Relaxed structures from a DFT study of these cases:
- AlCl3 adsorbed on a full inhibitor layer of aniline (bound by aniline → C6H6N* + ½ H2; 1.9 per nm²) on bare Ru(0001)
- the reaction AlCl3 → AlCl2* + Cl* at a full inhibitor layer of aniline (bound by aniline → C6H6N* + ½ H2; 1.9 per nm²) on bare Ru(0001)
- AlCl3 adsorbed on a full inhibitor layer of aniline (bound by aniline → C6H6N* + ½ H2; 1.9 per nm²), less one molecule per cell, on bare Ru(0001)
- the reaction AlCl3 → AlCl2* + Cl* at a full inhibitor layer of aniline (bound by aniline → C6H6N* + ½ H2; 1.9 per nm²), less one molecule per cell, on bare Ru(0001)

They can include metastable forms and reference structures, such as a clean host or a free molecule. Learned potentials proposed many of the starting structures, and made any amorphous part.

A slab (AlC12Cl3H12N2Ru100), relaxed in r2SCAN+rVV10 with the first 50 atoms held:
130
Lattice="13.485 0 0 -6.7425 11.6784 0 0 0 22.5" pbc="T T F"
Ru 0 1.557 6
Ru 2.697 1.557 6
Ru 5.394 1.557 6
Ru 8.091 1.557 6
Ru 10.788 1.557 6
Ru -1.349 3.893 6
Ru 1.348 3.893 6
Ru 4.045 3.893 6
Ru 6.742 3.893 6
Ru 9.439 3.893 6
Ru -2.697 6.229 6
Ru 0 6.229 6
Ru 2.697 6.229 6
Ru 5.394 6.229 6
Ru 8.091 6.229 6
Ru -4.046 8.564 6
Ru -1.349 8.564 6
Ru 1.348 8.564 6
Ru 4.045 8.564 6
Ru 6.742 8.564 6
Ru -5.394 10.9 6
Ru -2.697 10.9 6
Ru 0 10.9 6
Ru 2.697 10.9 6
Ru 5.394 10.9 6
Ru 1.348 0.779 8.126
Ru 4.045 0.779 8.126
Ru 6.742 0.779 8.126
Ru 9.439 0.779 8.126
Ru 12.136 0.779 8.126
Ru 0 3.114 8.126
Ru 2.697 3.114 8.126
Ru 5.394 3.114 8.126
Ru 8.091 3.114 8.126
Ru 10.788 3.114 8.126
Ru -1.349 5.45 8.126
Ru 1.348 5.45 8.126
Ru 4.045 5.45 8.126
Ru 6.742 5.45 8.126
Ru 9.439 5.45 8.126
Ru -2.697 7.786 8.126
Ru 0 7.786 8.126
Ru 2.697 7.786 8.126
Ru 5.394 7.786 8.126
Ru 8.091 7.786 8.126
Ru -4.046 10.121 8.126
Ru -1.349 10.121 8.126
Ru 1.348 10.121 8.126
Ru 4.045 10.121 8.126
Ru 6.742 10.121 8.126
Ru 8.084 1.551 10.246
Ru 1.347 3.897 10.25
Ru 4.05 3.892 10.249
Ru 6.737 3.888 10.248
Ru 9.449 3.905 10.245
Ru 5.392 6.228 10.224
Ru -1.346 8.556 10.25
Ru 4.042 8.554 10.21
Ru -5.391 10.902 10.249
Ru -2.696 10.897 10.225
Ru 5.4 10.908 10.248
Ru -0.004 1.567 10.266
Ru 2.684 1.561 10.252
Ru 5.394 1.551 10.26
Ru 10.803 1.552 10.262
Ru -1.335 3.897 10.251
Ru -2.692 6.232 10.26
Ru 0.006 6.229 10.261
Ru 2.701 6.231 10.255
Ru 8.087 6.235 10.263
Ru -4.042 8.562 10.263
Ru 1.349 8.568 10.257
Ru 6.745 8.562 10.257
Ru -0.001 10.906 10.267
Ru 2.696 10.915 10.259
Ru 1.343 0.821 12.298
Ru 4.024 0.826 12.311
Ru 6.746 0.786 12.349
Ru 0.036 3.14 12.301
Ru 2.654 3.14 12.279
Ru 5.392 3.115 12.294
Ru 8.118 3.112 12.27
Ru 10.8 3.15 12.305
Ru 1.328 5.444 12.3
Ru 4.034 5.437 12.341
Ru 6.769 5.412 12.319
Ru -1.33 5.468 12.304
Ru 9.491 5.468 12.281
Ru -2.66 7.738 12.305
Ru 0.04 7.757 12.297
Ru 2.66 7.811 12.301
Ru 5.386 7.816 12.322
Ru -4.052 10.129 12.324
Ru -1.318 10.083 12.339
Ru 1.389 10.094 12.307
Ru 4.046 10.089 12.269
Ru 6.726 10.127 12.286
Ru 9.439 0.799 12.351
Ru 12.185 0.764 12.36
Ru 8.117 7.782 12.359
Cl 9.41 2.426 14.256
C 2.921 0.018 14.413
C 5.417 0.045 14.433
C 4.152 0.755 14.442
C 5.504 4.811 14.429
C 6.829 6.92 14.44
Al 3.785 11.229 14.382
N 6.561 0.785 14.451
C 4.273 5.546 14.495
C 6.778 5.473 14.472
C 4.337 6.977 14.454
N 7.999 7.614 14.481
C 5.588 7.674 14.458
C -2.585 9.574 14.455
C -3.84 10.266 14.478
C -1.332 10.271 14.493
H 2.009 0.55 14.689
H 5.492 3.752 14.699
H 8.764 6.989 14.741
H 3.448 7.538 14.741
H -2.584 8.518 14.729
H 7.348 0.24 14.808
Cl 12.385 0.684 14.927
H 4.159 1.757 14.857
H 7.638 4.933 14.858
H 3.392 5.071 14.912
H 5.639 8.672 14.879
H -4.711 9.745 14.86
H -0.455 9.775 14.899
Cl 2.726 10.804 16.183

A slab (AlC12Cl3H12N2Ru100), relaxed in r2SCAN+rVV10 with the first 50 atoms held:
130
Lattice="13.485 0 0 -6.7425 11.6784 0 0 0 22.5" pbc="T T F"
Ru 0 1.557 6
Ru 2.697 1.557 6
Ru 5.394 1.557 6
Ru 8.091 1.557 6
Ru 10.788 1.557 6
Ru -1.349 3.893 6
Ru 1.348 3.893 6
Ru 4.045 3.893 6
Ru 6.742 3.893 6
Ru 9.439 3.893 6
Ru -2.697 6.229 6
Ru 0 6.229 6
Ru 2.697 6.229 6
Ru 5.394 6.229 6
Ru 8.091 6.229 6
Ru -4.046 8.564 6
Ru -1.349 8.564 6
Ru 1.348 8.564 6
Ru 4.045 8.564 6
Ru 6.742 8.564 6
Ru -5.394 10.9 6
Ru -2.697 10.9 6
Ru 0 10.9 6
Ru 2.697 10.9 6
Ru 5.394 10.9 6
Ru 1.348 0.779 8.126
Ru 4.045 0.779 8.126
Ru 6.742 0.779 8.126
Ru 9.439 0.779 8.126
Ru 12.136 0.779 8.126
Ru 0 3.114 8.126
Ru 2.697 3.114 8.126
Ru 5.394 3.114 8.126
Ru 8.091 3.114 8.126
Ru 10.788 3.114 8.126
Ru -1.349 5.45 8.126
Ru 1.348 5.45 8.126
Ru 4.045 5.45 8.126
Ru 6.742 5.45 8.126
Ru 9.439 5.45 8.126
Ru -2.697 7.786 8.126
Ru 0 7.786 8.126
Ru 2.697 7.786 8.126
Ru 5.394 7.786 8.126
Ru 8.091 7.786 8.126
Ru -4.046 10.121 8.126
Ru -1.349 10.121 8.126
Ru 1.348 10.121 8.126
Ru 4.045 10.121 8.126
Ru 6.742 10.121 8.126
Ru 2.688 1.562 10.241
Ru 1.344 3.895 10.242
Ru 6.744 3.887 10.244
Ru 9.438 3.887 10.249
Ru 2.709 6.24 10.213
Ru 5.395 6.228 10.227
Ru 4.044 8.567 10.246
Ru -2.695 10.902 10.227
Ru 8.095 1.55 10.254
Ru -0.008 1.56 10.267
Ru 5.396 1.551 10.26
Ru 10.794 1.551 10.258
Ru -1.337 3.888 10.256
Ru 4.047 3.894 10.251
Ru -2.698 6.241 10.251
Ru -0.003 6.225 10.26
Ru 8.078 6.238 10.268
Ru -4.046 8.562 10.265
Ru -1.348 8.554 10.254
Ru 1.345 8.566 10.259
Ru 6.744 8.565 10.251
Ru -5.394 10.909 10.26
Ru -0.001 10.905 10.264
Ru 2.698 10.905 10.259
Ru 5.398 10.905 10.258
Ru 12.135 0.739 12.305
Ru 1.322 0.785 12.298
Ru 4.027 0.827 12.318
Ru 9.464 0.763 12.298
Ru 2.684 3.147 12.276
Ru 5.399 3.115 12.292
Ru 8.111 3.079 12.275
Ru 10.764 3.101 12.305
Ru 4.03 5.443 12.337
Ru 6.769 5.401 12.341
Ru 9.46 5.441 12.275
Ru 1.384 5.474 12.277
Ru -2.664 7.787 12.298
Ru 0.037 7.763 12.31
Ru 2.664 7.818 12.298
Ru 5.389 7.818 12.32
Ru -4.048 10.132 12.322
Ru -1.316 10.081 12.344
Ru 1.396 10.095 12.292
Ru 4.041 10.153 12.298
Ru 6.717 10.154 12.29
Ru 6.772 0.796 12.353
Ru 0.034 3.089 12.357
Ru -1.365 5.474 12.356
Ru 8.101 7.795 12.354
Cl 10.694 4.699 14.277
C 2.966 0.009 14.422
C 5.462 0.052 14.442
C 5.595 4.786 14.431
Al 0.273 5.182 14.398
C 4.331 6.901 14.443
C 6.824 6.95 14.443
C 4.19 0.755 14.45
N 6.602 0.798 14.475
C 4.33 5.471 14.485
C 6.832 5.502 14.491
C 5.554 7.656 14.452
N 7.973 7.681 14.479
C -2.527 9.572 14.451
C -3.789 10.257 14.473
C -1.281 10.278 14.497
H 2.05 0.534 14.703
H 5.621 3.727 14.699
H 3.415 7.415 14.735
H -2.514 8.517 14.736
H 7.396 0.238 14.784
H 8.749 7.077 14.751
H 4.189 1.755 14.872
Cl 0.176 2.991 14.916
H 3.475 4.96 14.913
H 7.72 5.007 14.873
H 5.556 8.653 14.881
H -4.656 9.732 14.858
H -0.404 9.78 14.9
Cl 0.178 6.286 16.212

A slab (AlC12Cl3H12N2Ru100), relaxed in r2SCAN+rVV10 with the first 50 atoms held:
130
Lattice="13.485 0 0 -6.7425 11.6784 0 0 0 22.5" pbc="T T F"
Ru 0 1.557 6
Ru 2.697 1.557 6
Ru 5.394 1.557 6
Ru 8.091 1.557 6
Ru 10.788 1.557 6
Ru -1.349 3.893 6
Ru 1.348 3.893 6
Ru 4.045 3.893 6
Ru 6.742 3.893 6
Ru 9.439 3.893 6
Ru -2.697 6.229 6
Ru 0 6.229 6
Ru 2.697 6.229 6
Ru 5.394 6.229 6
Ru 8.091 6.229 6
Ru -4.046 8.564 6
Ru -1.349 8.564 6
Ru 1.348 8.564 6
Ru 4.045 8.564 6
Ru 6.742 8.564 6
Ru -5.394 10.9 6
Ru -2.697 10.9 6
Ru 0 10.9 6
Ru 2.697 10.9 6
Ru 5.394 10.9 6
Ru 1.348 0.779 8.126
Ru 4.045 0.779 8.126
Ru 6.742 0.779 8.126
Ru 9.439 0.779 8.126
Ru 12.136 0.779 8.126
Ru 0 3.114 8.126
Ru 2.697 3.114 8.126
Ru 5.394 3.114 8.126
Ru 8.091 3.114 8.126
Ru 10.788 3.114 8.126
Ru -1.349 5.45 8.126
Ru 1.348 5.45 8.126
Ru 4.045 5.45 8.126
Ru 6.742 5.45 8.126
Ru 9.439 5.45 8.126
Ru -2.697 7.786 8.126
Ru 0 7.786 8.126
Ru 2.697 7.786 8.126
Ru 5.394 7.786 8.126
Ru 8.091 7.786 8.126
Ru -4.046 10.121 8.126
Ru -1.349 10.121 8.126
Ru 1.348 10.121 8.126
Ru 4.045 10.121 8.126
Ru 6.742 10.121 8.126
Ru -0.007 1.554 10.236
Ru 2.687 1.561 10.243
Ru 1.35 3.9 10.238
Ru 9.443 3.903 10.243
Ru 2.702 6.238 10.226
Ru 5.392 6.233 10.228
Ru -1.348 8.557 10.245
Ru 4.046 8.569 10.247
Ru -2.697 10.9 10.225
Ru 8.09 1.546 10.255
Ru 5.395 1.553 10.258
Ru 10.8 1.553 10.253
Ru -1.337 3.899 10.258
Ru 4.051 3.895 10.253
Ru 6.739 3.884 10.255
Ru -2.701 6.233 10.265
Ru 0.006 6.224 10.263
Ru 8.085 6.232 10.269
Ru -4.043 8.563 10.267
Ru 1.346 8.566 10.266
Ru 6.743 8.56 10.252
Ru -5.391 10.901 10.256
Ru -0.001 10.905 10.263
Ru 2.702 10.901 10.263
Ru 5.393 10.897 10.25
Ru 12.172 0.749 12.299
Ru 1.312 0.81 12.304
Ru 4.022 0.832 12.309
Ru 6.748 0.787 12.343
Ru 9.468 0.773 12.316
Ru 0.022 3.08 12.302
Ru 2.654 3.143 12.29
Ru 5.392 3.116 12.296
Ru 8.133 3.102 12.282
Ru 10.799 3.102 12.297
Ru 4.026 5.443 12.329
Ru 6.768 5.406 12.332
Ru 1.36 5.47 12.307
Ru 9.457 5.465 12.281
Ru -2.679 7.772 12.292
Ru 0.051 7.773 12.296
Ru 2.661 7.817 12.305
Ru 5.388 7.821 12.326
Ru -4.051 10.134 12.321
Ru -1.322 10.087 12.339
Ru 1.391 10.093 12.292
Ru 4.051 10.145 12.299
Ru 6.715 10.153 12.286
Ru -1.354 5.476 12.354
Ru 8.107 7.79 12.353
Cl 9.459 2.363 14.252
C 2.919 0.042 14.417
C 5.414 0.054 14.433
C 4.153 0.772 14.444
N 6.563 0.787 14.449
Al 0.272 4.47 14.365
C 5.585 4.789 14.421
C 4.348 6.917 14.45
C 6.838 6.94 14.443
C 4.328 5.486 14.479
C 6.832 5.491 14.482
C 5.576 7.659 14.46
N 7.995 7.656 14.477
C -2.6 9.59 14.456
C -3.851 10.29 14.477
C -1.344 10.281 14.493
H 2.01 0.582 14.692
H 5.602 3.729 14.69
H 3.437 7.439 14.741
H -2.603 8.536 14.739
H 7.354 0.229 14.772
H 8.769 7.049 14.753
H -4.727 9.773 14.849
H 4.162 1.774 14.858
H 3.468 4.983 14.906
H 7.713 4.982 14.862
Cl -1.645 5.567 14.909
H 5.59 8.658 14.882
H -0.472 9.777 14.896
Cl 1.241 4.022 16.213
